Relaxed surfaces of Ca5In2Sb6 (Pbam)

Miller indices refer to the conventional cell with roughly a = 12.2 Å, b = 14.3 Å, c = 4.6 Å. A slab's termination, or an adsorbate's site, needn't be the most stable one. Unless it was free, the lattice is the bulk crystal's, which may come from another functional.

A (110) slab (40 Ca, 16 In and 48 Sb atoms), relaxed in r2SCAN+rVV10 with the first 62 atoms held:
104
Lattice="9.1287 0 0 0 18.6719 0 0 0 33.4447" pbc="T T F"
Ca 0 1.171 11.797
Ca 4.564 1.171 11.797
Sb 0 16.579 12.028
Sb 4.564 16.579 12.028
Ca 0 5.841 12.075
Ca 4.564 5.841 12.075
Ca 0 10.187 12.069
Ca 4.564 10.187 12.069
Sb 2.282 12.481 12.344
Sb 6.847 12.481 12.344
Sb 2.282 3.724 13.026
Sb 6.847 3.724 13.026
In 2.282 15.328 13.105
In 6.847 15.328 13.105
In 2.282 8.138 14.027
In 6.847 8.138 14.027
Sb 2.282 1.07 14.105
Sb 6.847 1.07 14.105
Sb 2.282 10.985 14.788
Sb 6.847 10.985 14.788
Sb 0 6.887 15.104
Sb 4.564 6.887 15.104
Ca 0 13.279 15.062
Ca 4.564 13.279 15.062
Ca 0 17.625 15.056
Ca 4.564 17.625 15.056
Ca 0 3.623 15.334
Ca 4.564 3.623 15.334
Sb 2.282 15.476 15.93
Sb 6.847 15.476 15.93
Ca 0 9.703 16.722
Ca 4.564 9.703 16.722
In 2.282 1.359 17.038
In 6.847 1.359 17.038
Sb 2.282 4.123 17.642
Sb 6.847 4.123 17.642
Sb 0 0.093 18.098
Sb 4.564 0.093 18.098
Ca 0 6.308 18.172
Ca 4.564 6.308 18.172
Sb 0 12.523 18.246
Sb 4.564 12.523 18.246
Ca 0 15.644 18.172
Ca 4.564 15.644 18.172
Sb 2.282 8.493 18.701
Sb 6.847 8.493 18.701
In 2.282 11.257 19.305
In 6.847 11.257 19.305
Ca 0 2.912 19.621
Ca 4.564 2.912 19.621
Sb 2.282 15.812 20.414
Sb 6.847 15.812 20.414
Ca 0 8.993 21.01
Ca 4.564 8.993 21.01
Sb 0 5.729 21.24
Sb 4.564 5.729 21.24
Ca 0 13.663 21.287
Ca 4.564 13.663 21.287
Ca 0 18.009 21.282
Ca 4.564 18.009 21.282
Sb 2.282 1.631 21.556
Sb 6.847 1.631 21.556
Ca 0 1.976 7.931
In 2.291 12.352 8.163
In 6.837 12.352 8.163
Sb 2.296 15.024 8.633
Sb 6.833 15.024 8.633
Sb 0 10.89 8.738
Sb 4.564 10.871 8.744
Ca 4.564 17.186 8.893
Sb 0 4.773 8.985
Sb 4.564 4.777 8.964
Ca 0 17.066 8.987
Ca 4.564 7.843 9.093
Ca 0 7.874 9.086
Sb 2.252 0.637 9.514
Sb 6.877 0.637 9.514
In 2.354 3.452 10.028
In 6.775 3.452 10.028
Ca 0 13.782 10.468
Ca 4.564 13.801 10.47
Sb 2.274 7.996 11.19
Sb 6.854 7.996 11.19
Sb 2.289 11.502 22.16
Sb 6.839 11.502 22.16
In 2.272 4.523 22.368
In 6.857 4.523 22.368
In 2.2 15.805 23.282
In 6.928 15.805 23.282
Sb 2.282 9.05 23.692
Sb 6.847 9.05 23.692
Sb 2.17 0.102 23.993
Sb 6.958 0.102 23.993
Ca 4.564 2.612 24.017
Ca 0 2.557 24.161
Ca 0 6.627 24.257
Ca 4.564 6.633 24.252
Ca 4.564 11.248 24.272
Ca 0 11.292 24.26
Sb 0 14.537 24.498
Sb 4.564 14.569 24.468
Sb 2.288 4.611 25.172
Sb 6.84 4.611 25.172
Ca 4.564 17.441 25.343

A (110) slab (20 Ca, 8 In and 24 Sb atoms), relaxed in r2SCAN+rVV10:
52
Lattice="4.5643 0 0 0 18.6719 0 0 0 32.5224" pbc="T T F"
Sb 2.282 12.216 7.733
In 2.282 0.482 7.938
Sb 2.282 3.217 8.263
Sb 0 17.602 8.345
Ca 0 9.99 8.539
Ca 0 5.497 8.584
Ca 0 14.328 8.836
Sb 2.282 7.7 9.226
Ca 0 1.937 10.205
In 2.282 12.138 10.538
Sb 2.282 14.952 11.202
Ca 0 7.848 11.544
Ca 0 17.152 11.515
Sb 0 10.939 11.716
Sb 0 4.733 11.758
Sb 2.282 0.622 12.241
In 2.282 3.404 12.748
Ca 0 13.77 13.109
Sb 2.282 7.967 13.887
Ca 0 1.165 14.475
Sb 0 16.598 14.67
Ca 0 5.868 14.776
Ca 0 10.144 14.811
Sb 2.282 12.504 15.06
Sb 2.282 3.71 15.697
In 2.282 15.368 15.81
In 2.282 8.098 16.713
Sb 2.282 1.084 16.825
Sb 2.282 10.962 17.462
Ca 0 13.322 17.712
Ca 0 17.598 17.746
Sb 0 6.867 17.852
Ca 0 3.629 18.048
Sb 2.282 15.498 18.635
Ca 0 9.696 19.414
In 2.282 1.39 19.775
Sb 2.282 4.172 20.281
Sb 0 0.061 20.764
Sb 0 12.527 20.806
Ca 0 6.313 21.007
Ca 0 15.618 20.978
Sb 2.282 8.514 21.321
In 2.282 11.328 21.984
Ca 0 2.857 22.318
Sb 2.282 15.765 23.297
Ca 0 9.138 23.687
Ca 0 17.968 23.939
Ca 0 13.476 23.984
Sb 0 5.863 24.177
Sb 2.282 1.577 24.259
In 2.282 4.312 24.584
Sb 2.282 11.25 24.789

A (110) slab (20 Ca, 8 In and 24 Sb atoms), relaxed in r2SCAN+rVV10 with the first 26 atoms held:
52
Lattice="4.5643 0 0 0 18.6719 0 0 0 32.6522" pbc="T T F"
Ca 0 1.171 11.797
Sb 0 16.579 12.028
Ca 0 5.841 12.075
Ca 0 10.187 12.069
Sb 2.282 12.481 12.344
Sb 2.282 3.724 13.026
In 2.282 15.328 13.105
In 2.282 8.138 14.027
Sb 2.282 1.07 14.105
Sb 2.282 10.985 14.788
Sb 0 6.887 15.104
Ca 0 13.279 15.062
Ca 0 17.625 15.056
Ca 0 3.623 15.334
Sb 2.282 15.476 15.93
Ca 0 9.703 16.722
In 2.282 1.359 17.038
Sb 2.282 4.123 17.642
Sb 0 0.093 18.098
Ca 0 6.308 18.172
Sb 0 12.523 18.246
Ca 0 15.644 18.172
Sb 2.282 8.493 18.701
In 2.282 11.257 19.305
Ca 0 2.912 19.621
Sb 2.282 15.812 20.414
Ca 0 2.056 7.81
In 2.282 12.347 8.113
Sb 2.282 15.013 8.572
Sb 0 10.901 8.702
Sb 0 4.816 8.892
Ca 0 17.012 8.956
Ca 0 7.914 9.082
Sb 2.282 0.704 9.326
In 2.282 3.58 10.114
Ca 0 13.763 10.479
Sb 2.282 7.975 11.16
Ca 0 8.951 21.1
Sb 0 5.731 21.198
Ca 0 13.749 21.342
Ca 0 17.959 21.417
Sb 2.282 1.647 21.543
Sb 2.282 11.507 22.145
In 2.282 4.495 22.361
In 2.282 15.867 23.365
Sb 2.282 9.065 23.682
Sb 2.282 0.123 23.952
Ca 0 2.476 24.221
Ca 0 6.627 24.233
Ca 0 11.374 24.274
Sb 0 14.605 24.46
Sb 2.282 4.62 25.161

A (041) slab (40 Ca, 16 In and 48 Sb atoms), relaxed in r2SCAN+rVV10 with the first 44 atoms held:
104
Lattice="12.0851 0 0 0 23.15 0 0 0 25.4259" pbc="T T F"
Sb 1.818 7.765 10.95
Sb 6.49 7.788 10.98
Sb 4.225 19.34 10.95
Sb 11.637 19.363 10.98
Ca 8.184 5.022 11.144
Ca 9.944 16.597 11.144
Ca 0 5.151 11.31
Ca 1.093 10.919 11.285
Ca 7.135 10.958 11.335
Ca 6.043 16.726 11.31
Ca 4.95 22.494 11.285
Ca 10.992 22.533 11.335
Ca 3.901 5.281 11.476
Ca 2.141 16.856 11.476
Sb 5.595 2.515 11.64
Sb 0.448 14.09 11.64
Sb 10.267 2.538 11.67
Sb 7.86 14.113 11.67
Sb 1.964 0.06 12.202
Sb 4.079 11.635 12.202
In 4.067 8.82 12.303
In 1.975 20.395 12.303
In 10.11 9.458 13.123
In 8.018 21.033 13.123
Sb 10.121 6.644 13.224
Sb 8.007 18.219 13.224
Sb 1.818 4.165 13.756
Sb 6.49 4.188 13.786
Sb 4.225 15.74 13.756
Sb 11.637 15.763 13.786
Ca 8.184 1.423 13.95
Ca 9.944 12.997 13.95
Ca 0 1.552 14.116
Ca 1.093 7.32 14.091
Ca 7.135 7.359 14.141
Ca 6.043 13.127 14.116
Ca 4.95 18.895 14.091
Ca 10.992 18.934 14.141
Ca 3.901 1.681 14.282
Ca 2.141 13.256 14.282
Sb 0.448 10.49 14.446
Sb 5.595 22.065 14.446
Sb 7.86 10.513 14.476
Sb 10.267 22.088 14.476
Sb 7.914 2.276 7.436
Sb 10.214 13.851 7.436
In 7.971 5.008 7.807
In 10.156 16.583 7.807
Sb 1.797 11.311 8.197
Sb 6.418 11.284 8.192
Sb 4.246 22.886 8.197
Sb 11.71 22.859 8.192
Ca 4.885 2.803 8.469
Ca 11.029 2.823 8.491
Ca 8.085 8.646 8.513
Ca 1.157 14.378 8.469
Ca 7.099 14.398 8.491
Ca 10.042 20.221 8.513
Ca 0.122 8.723 8.593
Ca 5.921 20.298 8.593
Sb 5.545 6.29 8.707
Sb 0.498 17.865 8.707
Sb 10.241 6.241 8.75
Sb 7.886 17.816 8.75
Ca 4.119 9.246 8.971
Ca 1.924 20.821 8.971
Sb 1.977 3.737 9.225
Sb 4.065 15.312 9.225
In 1.917 0.946 9.416
In 4.125 12.521 9.416
In 8.025 1.568 10.224
In 10.102 13.143 10.224
Sb 10.142 10.292 10.373
Sb 7.985 21.867 10.373
Sb 4.1 7.986 15.053
Sb 1.943 19.561 15.053
In 4.06 5.135 15.202
In 1.983 16.71 15.202
In 10.168 5.757 16.009
In 7.96 17.332 16.009
Sb 10.108 2.966 16.201
Sb 8.02 14.541 16.201
Ca 10.161 9.032 16.455
Ca 7.966 20.607 16.455
Sb 6.54 0.413 16.719
Sb 1.844 0.462 16.676
Sb 4.199 12.037 16.676
Sb 11.587 11.988 16.719
Ca 6.164 9.555 16.833
Ca 11.963 21.13 16.833
Ca 1.056 3.88 16.934
Ca 2.043 9.633 16.912
Ca 4.987 15.455 16.934
Ca 4 21.208 16.912
Ca 7.2 3.901 16.957
Ca 10.928 15.476 16.957
Sb 0.375 6.994 17.233
Sb 7.839 6.968 17.229
Sb 10.289 18.543 17.229
Sb 5.667 18.569 17.233
In 4.114 1.695 17.619
In 1.929 13.27 17.619
Sb 4.171 4.427 17.99
Sb 1.871 16.002 17.99

A (010) slab (10 Ca, 4 In and 12 Sb atoms), relaxed in r2SCAN+rVV10 with the first 10 atoms held:
26
Lattice="4.5643 0 0 0 12.0851 0 0 0 28.1873" pbc="T T F"
Ca 0 9.944 11.989
Ca 0 6.043 12.2
Ca 0 2.141 12.41
Sb 2.282 4.225 13.523
Sb 2.282 11.637 13.561
Sb 0 8.007 14.627
In 2.282 1.975 15.239
Ca 0 4.95 15.726
Ca 0 10.992 15.79
In 2.282 8.018 16.278
Sb 0 9.994 7.277
Ca 0 0.717 8.577
In 2.282 2.863 8.669
Ca 0 7.254 8.802
In 2.282 10.04 9.004
Sb 0 4.194 9.61
Sb 2.282 0.397 10.757
Sb 2.282 7.886 10.891
Sb 0 1.964 17.078
Sb 2.282 5.605 17.888
Sb 2.282 10.247 18.021
Ca 0 7.974 18.863
Ca 0 11.948 19.412
Sb 2.282 1.922 19.733
Ca 0 4.101 19.723
Sb 2.282 6.408 20.571

A (120) slab (40 Ca, 16 In and 48 Sb atoms), relaxed in r2SCAN+rVV10:
104
Lattice="9.1287 0 0 0 28.0497 0 0 0 27.2848" pbc="T T F"
Sb 0 9.048 7.433
Sb 4.564 9.062 7.43
Ca 0 0.251 7.8
Ca 4.564 22.341 8.339
Ca 0 22.311 8.354
Sb 0 25.277 8.423
Sb 4.564 25.347 8.383
Sb 2.282 13.075 8.482
Sb 6.847 13.075 8.482
In 2.285 8.46 8.934
In 6.844 8.46 8.934
Ca 0 15.169 9.085
Ca 4.564 15.164 9.088
Sb 2.285 5.51 9.336
Sb 6.844 5.51 9.336
Sb 2.272 1.02 9.58
Sb 6.857 1.02 9.58
Ca 4.564 3.35 9.918
Ca 0 11.221 9.863
Ca 4.564 11.223 9.866
In 2.33 24.456 9.915
In 6.799 24.456 9.915
Ca 0 3.424 10.107
Sb 2.281 21.483 10.191
Sb 6.847 21.483 10.191
Ca 4.564 19.113 10.547
Sb 2.277 16.974 10.617
Sb 6.851 16.974 10.617
Ca 0 19.131 10.628
Ca 4.564 27.347 10.902
In 2.281 13.922 11.165
In 6.848 13.922 11.165
Ca 0 27.291 11.156
Ca 0 7.23 11.26
Ca 4.564 7.222 11.263
Sb 2.283 9.517 11.609
Sb 6.845 9.517 11.609
Sb 2.288 4.867 12.113
Sb 6.841 4.867 12.113
In 2.255 1.967 12.272
In 6.874 1.967 12.272
Ca 4.564 22.783 12.426
Ca 0 22.759 12.463
Sb 2.302 25.515 12.6
Sb 6.826 25.515 12.6
Sb 0 13.367 12.697
Sb 4.564 13.369 12.698
Ca 0 16.472 12.991
Ca 4.564 16.472 12.974
Sb 4.564 19.756 13.55
Sb 4.564 1.05 13.627
Ca 0 10.413 13.642
Ca 4.564 10.414 13.643
Sb 0 1.071 13.735
Sb 0 19.778 13.658
Ca 0 4.355 14.311
Ca 4.564 4.355 14.294
Sb 0 7.458 14.587
Sb 4.564 7.46 14.588
Sb 2.262 23.362 14.684
Sb 6.867 23.362 14.684
Ca 4.564 26.118 14.822
Ca 0 26.094 14.859
In 2.31 18.86 15.013
In 6.819 18.86 15.013
Sb 2.276 15.96 15.172
Sb 6.852 15.96 15.172
Sb 2.281 11.31 15.676
Sb 6.848 11.31 15.676
Ca 0 13.605 16.021
Ca 4.564 13.597 16.025
In 2.283 6.905 16.119
In 6.845 6.905 16.119
Ca 4.564 21.585 16.129
Ca 0 21.529 16.383
Ca 0 1.714 16.738
Ca 4.564 1.696 16.657
Sb 2.287 3.853 16.668
Sb 6.842 3.853 16.668
Sb 2.283 27.394 17.094
Sb 6.846 27.394 17.094
Ca 4.564 17.403 17.178
Ca 0 9.604 17.418
Ca 4.564 9.606 17.422
Ca 0 17.478 17.367
In 2.234 24.421 17.369
In 6.894 24.421 17.369
Sb 2.293 19.807 17.704
Sb 6.836 19.807 17.704
Sb 2.279 15.317 17.948
Sb 6.849 15.317 17.948
Ca 0 5.663 18.197
Ca 4.564 5.658 18.2
In 2.279 12.368 18.35
In 6.849 12.368 18.35
Sb 2.282 7.752 18.803
Sb 6.846 7.752 18.803
Sb 0 23.53 18.902
Sb 4.564 23.6 18.861
Ca 0 26.536 18.946
Ca 4.564 26.566 18.93
Ca 4.564 20.576 19.485
Sb 0 11.765 19.855
Sb 4.564 11.779 19.852
